Relaxed structures: AgMg(110) on C-ended Ti3AlC(111) (antiperovskite structure)

The metal film is strained to fit the substrate, and the learned potential PET-MAD placed it. DFT then relaxed the substrate's upper half and the film's two nearest planes, with the rest of the film rigid.

The interface (32 Ag, 16 Al, 16 C, 32 Mg and 48 Ti atoms), relaxed in r2SCAN+rVV10:
144
Lattice="5.8837 0 0 0 20.3816 0 0 0 27.9706" pbc="T T F"
Al 2.941 1.698 5.5
Al 5.883 6.793 5.5
Al 2.941 11.889 5.5
Al 5.883 16.984 5.5
Ti 5.882 1.68 5.652
Ti 1.485 4.254 5.651
Ti 4.396 4.254 5.651
Ti 2.941 6.775 5.652
Ti 1.454 9.35 5.651
Ti 4.427 9.35 5.651
Ti 5.882 11.871 5.652
Ti 1.485 14.445 5.651
Ti 4.396 14.445 5.651
Ti 2.94 16.966 5.652
Ti 1.454 19.54 5.651
Ti 4.427 19.54 5.651
C 5.883 3.397 6.771
C 2.941 8.492 6.771
C 5.883 13.588 6.771
C 2.941 18.683 6.771
Al 0 -0.001 7.977
Ti 1.469 2.549 7.992
Ti 4.416 2.549 7.993
Ti 0.001 5.093 7.992
Al 2.942 5.095 7.977
Ti 1.474 7.644 7.993
Ti 4.411 7.644 7.992
Al 0 10.19 7.977
Ti 2.942 10.188 7.992
Ti 1.469 12.74 7.992
Ti 4.416 12.74 7.993
Ti 0 15.284 7.992
Al 2.942 15.285 7.977
Ti 1.474 17.835 7.993
Ti 4.411 17.835 7.992
Ti 2.942 20.379 7.992
C 2.942 1.698 9.193
C 0 6.794 9.193
C 2.942 11.889 9.193
C 0 16.985 9.193
Ti 1.473 0.846 10.377
Ti 4.434 0.849 10.364
Al 0.005 3.403 10.396
Ti 2.951 3.408 10.385
Ti 1.485 5.941 10.386
Ti 4.412 5.953 10.393
Ti 0.006 8.5 10.383
Al 2.943 8.493 10.396
Ti 1.472 11.04 10.396
Ti 4.426 11.034 10.383
Ti 2.943 13.592 10.387
Al 5.882 13.585 10.402
Ti 1.474 16.134 10.395
Ti 4.406 16.127 10.391
Ti 0.006 18.691 10.376
Al 2.948 18.678 10.384
C 0.01 0.009 11.609
C 2.953 5.097 11.628
C 0.017 10.19 11.626
C 2.928 15.276 11.624
Al 2.958 1.707 12.707
Al 0.028 6.792 12.746
Al 2.924 11.884 12.748
Ti 0.011 1.684 12.827
Ti 1.505 4.265 12.85
Ti 2.966 6.774 12.848
Ti 4.423 9.328 12.79
Ti 1.474 14.421 12.841
Ti 4.372 14.444 12.841
Al 0.007 16.966 12.762
Ti 2.948 16.962 12.821
Ti 1.467 19.51 12.786
Ti 4.436 19.532 12.79
Ti 4.416 4.272 12.85
Ti 1.452 9.347 12.864
Ti 5.841 11.849 12.862
C 0.001 3.417 13.926
C 2.964 8.494 13.926
C 5.852 13.569 13.909
C 2.989 18.681 13.908
Ag 0.011 20.37 15.129
Mg 2.935 0.071 15.168
Ag 1.666 2.451 15.168
Ag 3.004 5.097 15.246
Ag 4.718 7.591 15.208
Ag 0.112 10.167 15.204
Ag 4.068 12.716 15.222
Mg 4.442 2.553 15.344
Mg 3.143 10.187 15.308
Ag 5.781 15.386 15.271
Ag 1.411 17.805 15.253
Mg 4.506 17.855 15.331
Mg 0.085 5.074 15.422
Mg 1.667 7.601 15.44
Mg 1.216 12.674 15.449
Mg 2.816 15.305 15.459
Mg 0.494 1.282 17.54
Ag 3.457 1.225 17.614
Mg 2.135 3.746 17.668
Mg 4.029 6.28 17.695
Mg 0.177 8.865 17.748
Ag 5.372 11.5 17.689
Mg 4.641 14.09 17.733
Mg 0.691 16.634 17.701
Mg 2.408 19.072 17.701
Ag 5.296 19.17 17.66
Ag 1.101 6.246 17.828
Ag 3.149 8.841 17.83
Ag 1.688 14.115 17.846
Ag 3.683 16.664 17.819
Ag 5.019 3.706 17.861
Mg 2.47 11.492 17.872
Ag 0.626 2.535 20.11
Mg 3.568 2.535 20.11
Ag 2.833 5.083 20.11
Mg 5.775 5.083 20.11
Mg 2.097 7.631 20.11
Ag 5.039 7.631 20.11
Ag 1.362 10.178 20.11
Mg 4.304 10.178 20.11
Mg 0.626 12.726 20.11
Ag 3.568 12.726 20.11
Mg 2.833 15.274 20.11
Ag 5.775 15.274 20.11
Ag 2.097 17.821 20.11
Mg 5.039 17.821 20.11
Mg 1.362 20.369 20.11
Ag 4.304 20.369 20.11
Ag 2.465 1.261 22.435
Mg 5.407 1.261 22.435
Mg 1.73 3.809 22.435
Ag 4.671 3.809 22.435
Ag 0.994 6.357 22.435
Mg 3.936 6.357 22.435
Mg 0.259 8.904 22.435
Ag 3.201 8.904 22.435
Mg 2.465 11.452 22.435
Ag 5.407 11.452 22.435
Ag 1.73 14 22.435
Mg 4.671 14 22.435
Mg 0.994 16.547 22.435
Ag 3.936 16.547 22.435
Ag 0.259 19.095 22.435
Mg 3.2 19.095 22.435

The strained film alone (32 Ag and 32 Mg atoms), relaxed in r2SCAN+rVV10:
64
Lattice="5.8837 0 0 0 20.3816 0 0 0 27.9706" pbc="T T F"
Mg 2.522 0.093 14.803
Ag 5.549 0.076 15.142
Mg 4.365 2.58 15.107
Mg 4.288 17.953 15.232
Ag 1.42 2.595 15.263
Mg 0.214 5.118 15.384
Mg 2.206 7.614 15.42
Mg 4.045 10.264 15.365
Mg 0.588 12.838 15.435
Mg 2.444 15.473 15.371
Ag 1.268 18.028 15.389
Ag 3.165 5.029 15.521
Ag 1.058 10.113 15.558
Ag 3.595 12.982 15.633
Ag 5.412 15.428 15.562
Ag 5.104 7.687 15.657
Mg 0.488 1.255 17.511
Ag 3.483 1.253 17.518
Mg 2.519 19.136 17.645
Mg 2.103 3.732 17.74
Ag 5.272 11.447 17.74
Ag 5.374 19.141 17.692
Ag 5.046 3.69 17.75
Ag 1.103 6.276 17.81
Mg 4.049 6.286 17.817
Ag 3.25 8.91 17.819
Mg 2.355 11.483 17.758
Ag 1.701 14.119 17.81
Mg 0.736 16.657 17.776
Ag 3.685 16.671 17.798
Mg 0.293 8.879 17.861
Mg 4.647 14.089 17.878
Ag 0.626 2.535 20.11
Mg 3.568 2.535 20.11
Ag 2.833 5.083 20.11
Mg 5.775 5.083 20.11
Mg 2.097 7.631 20.11
Ag 5.039 7.631 20.11
Ag 1.362 10.178 20.11
Mg 4.304 10.178 20.11
Mg 0.626 12.726 20.11
Ag 3.568 12.726 20.11
Mg 2.833 15.274 20.11
Ag 5.775 15.274 20.11
Ag 2.097 17.821 20.11
Mg 5.039 17.821 20.11
Mg 1.362 20.369 20.11
Ag 4.304 20.369 20.11
Ag 2.465 1.261 22.435
Mg 5.407 1.261 22.435
Mg 1.73 3.809 22.435
Ag 4.671 3.809 22.435
Ag 0.994 6.357 22.435
Mg 3.936 6.357 22.435
Mg 0.259 8.904 22.435
Ag 3.201 8.904 22.435
Mg 2.465 11.452 22.435
Ag 5.407 11.452 22.435
Ag 1.73 14 22.435
Mg 4.671 14 22.435
Mg 0.994 16.547 22.435
Ag 3.936 16.547 22.435
Ag 0.259 19.095 22.435
Mg 3.2 19.095 22.435

The substrate's slab alone (16 Al, 16 C and 48 Ti atoms), relaxed in r2SCAN+rVV10:
80
Lattice="5.8837 0 0 0 20.3816 0 0 0 27.9706" pbc="T T F"
Al 2.941 1.698 5.5
Al 5.883 6.793 5.5
Al 2.941 11.889 5.5
Al 5.883 16.984 5.5
Ti 5.882 1.68 5.652
Ti 1.485 4.254 5.651
Ti 4.396 4.254 5.651
Ti 2.941 6.775 5.652
Ti 1.454 9.35 5.651
Ti 4.427 9.35 5.651
Ti 5.882 11.871 5.652
Ti 1.485 14.445 5.651
Ti 4.396 14.445 5.651
Ti 2.94 16.966 5.652
Ti 1.454 19.54 5.651
Ti 4.427 19.54 5.651
C 5.883 3.397 6.771
C 2.941 8.492 6.771
C 5.883 13.588 6.771
C 2.941 18.683 6.771
Al 0 -0.001 7.977
Ti 1.469 2.549 7.992
Ti 4.416 2.549 7.993
Ti 0.001 5.093 7.992
Al 2.942 5.095 7.977
Ti 1.474 7.644 7.993
Ti 4.411 7.644 7.992
Al 0 10.19 7.977
Ti 2.942 10.188 7.992
Ti 1.469 12.74 7.992
Ti 4.416 12.74 7.993
Ti 0 15.284 7.992
Al 2.942 15.285 7.977
Ti 1.474 17.835 7.993
Ti 4.411 17.835 7.992
Ti 2.942 20.379 7.992
C 2.942 1.698 9.193
C 0 6.794 9.193
C 2.942 11.889 9.193
C 0 16.985 9.193
Ti 1.459 0.842 10.381
Ti 4.425 0.842 10.381
Al 0 3.397 10.403
Ti 2.942 3.41 10.382
Ti 1.483 5.937 10.381
Ti 4.401 5.937 10.381
Ti 0 8.506 10.382
Al 2.942 8.492 10.403
Ti 1.459 11.033 10.381
Ti 4.425 11.033 10.381
Al 0 13.587 10.403
Ti 2.942 13.601 10.382
Ti 1.483 16.128 10.381
Ti 4.401 16.128 10.381
Ti 0 18.696 10.382
Al 2.942 18.683 10.403
C 0 0 11.637
C 2.942 5.095 11.637
C 0 10.191 11.637
C 2.942 15.286 11.637
Al 2.942 1.698 12.724
Al 0 6.794 12.724
Al 2.942 11.889 12.724
Al 0 16.985 12.724
Ti 0 1.705 12.862
Ti 1.464 4.242 12.862
Ti 4.419 4.242 12.862
Ti 2.942 6.801 12.862
Ti 1.477 9.338 12.862
Ti 4.406 9.337 12.862
Ti 0 11.896 12.862
Ti 1.464 14.433 12.862
Ti 4.419 14.433 12.862
Ti 2.941 16.991 12.862
Ti 1.477 19.528 12.862
Ti 4.406 19.528 12.862
C -0.001 3.397 13.808
C 2.941 8.492 13.808
C -0.001 13.587 13.808
C 2.941 18.683 13.808

The strained film alone (32 Ag and 32 Mg atoms), relaxed in r2SCAN+rVV10:
64
Lattice="5.8837 0 0 0 20.3816 0 0 0 27.9706" pbc="T T F"
Mg 3.565 2.505 15.664
Mg 5.771 5.053 15.664
Mg 2.094 7.6 15.664
Mg 4.3 10.148 15.664
Mg 0.623 12.696 15.664
Mg 2.829 15.243 15.664
Mg 5.036 17.791 15.664
Mg 1.358 20.339 15.664
Ag 0.626 2.504 16.034
Ag 2.833 5.052 16.034
Ag 5.039 7.6 16.034
Ag 1.362 10.147 16.034
Ag 3.568 12.695 16.034
Ag 5.775 15.243 16.034
Ag 2.097 17.79 16.034
Ag 4.304 20.338 16.034
Ag 2.463 1.227 18.088
Ag 4.669 3.774 18.088
Ag 0.992 6.322 18.088
Ag 3.198 8.87 18.088
Ag 5.405 11.417 18.088
Ag 1.727 13.965 18.088
Ag 3.934 16.513 18.088
Ag 0.257 19.06 18.088
Mg 5.405 1.227 18.236
Mg 1.728 3.774 18.236
Mg 3.934 6.322 18.236
Mg 0.257 8.87 18.236
Mg 2.463 11.417 18.236
Mg 4.67 13.965 18.236
Mg 0.992 16.513 18.236
Mg 3.199 19.061 18.236
Ag 0.624 2.498 20.492
Mg 3.566 2.498 20.492
Ag 2.831 5.046 20.492
Mg 5.773 5.046 20.492
Mg 2.095 7.594 20.492
Ag 5.037 7.594 20.492
Ag 1.36 10.141 20.492
Mg 4.302 10.141 20.492
Mg 0.624 12.689 20.492
Ag 3.566 12.689 20.492
Mg 2.831 15.237 20.492
Ag 5.773 15.237 20.492
Ag 2.095 17.784 20.492
Mg 5.037 17.784 20.492
Mg 1.36 20.332 20.492
Ag 4.302 20.332 20.492
Ag 2.463 1.224 22.817
Mg 5.405 1.224 22.817
Mg 1.728 3.772 22.817
Ag 4.669 3.772 22.817
Ag 0.992 6.32 22.817
Mg 3.934 6.32 22.817
Mg 0.257 8.867 22.817
Ag 3.199 8.867 22.817
Mg 2.463 11.415 22.817
Ag 5.405 11.415 22.817
Ag 1.728 13.963 22.817
Mg 4.669 13.963 22.817
Mg 0.992 16.511 22.817
Ag 3.934 16.511 22.817
Ag 0.257 19.058 22.817
Mg 3.199 19.058 22.817
